Relaxed structures from a DFT study of a free-standing 1.19 nm thick (101) film of MoSi2 (I4/mmm); 12 atomic layers, both faces Si-terminated and cut 0.99 Å above the next Mo layer

They can include metastable forms, forms that only their symmetry keeps from distorting, and reference structures, such as a clean host or a free molecule. Many lattices were held, and may come from another functional.

A film (4 Mo and 8 Si atoms), relaxed in PBEsol:
12
Lattice="3.2033 0 0 1.6017 4.2253 0 0 0 25.9" pbc="T T F"
Si 3.203 1.109 7.698
Mo 3.203 3.568 8.596
Si 1.602 1.807 9.492
Si 1.602 4.216 10.474
Mo 3.203 2.414 11.491
Si 1.602 0.616 12.46
Si 1.602 3.027 13.44
Mo 3.203 1.229 14.409
Si 3.203 3.652 15.426
Si 1.602 1.836 16.408
Mo 3.203 0.075 17.304
Si 3.203 2.534 18.202

A film (4 Mo and 8 Si atoms), relaxed in r2SCAN:
12
Lattice="3.2033 0 0 1.6017 4.2253 0 0 0 25.9" pbc="T T F"
Si 3.203 1.121 7.684
Mo 3.203 3.583 8.572
Si 1.602 1.819 9.476
Si 1.602 4.223 10.458
Mo 3.203 2.419 11.483
Si 1.602 0.619 12.459
Si 1.602 3.024 13.441
Mo 3.203 1.224 14.417
Si 3.203 3.645 15.442
Si 1.602 1.824 16.424
Mo 3.203 0.06 17.328
Si 3.203 2.522 18.216
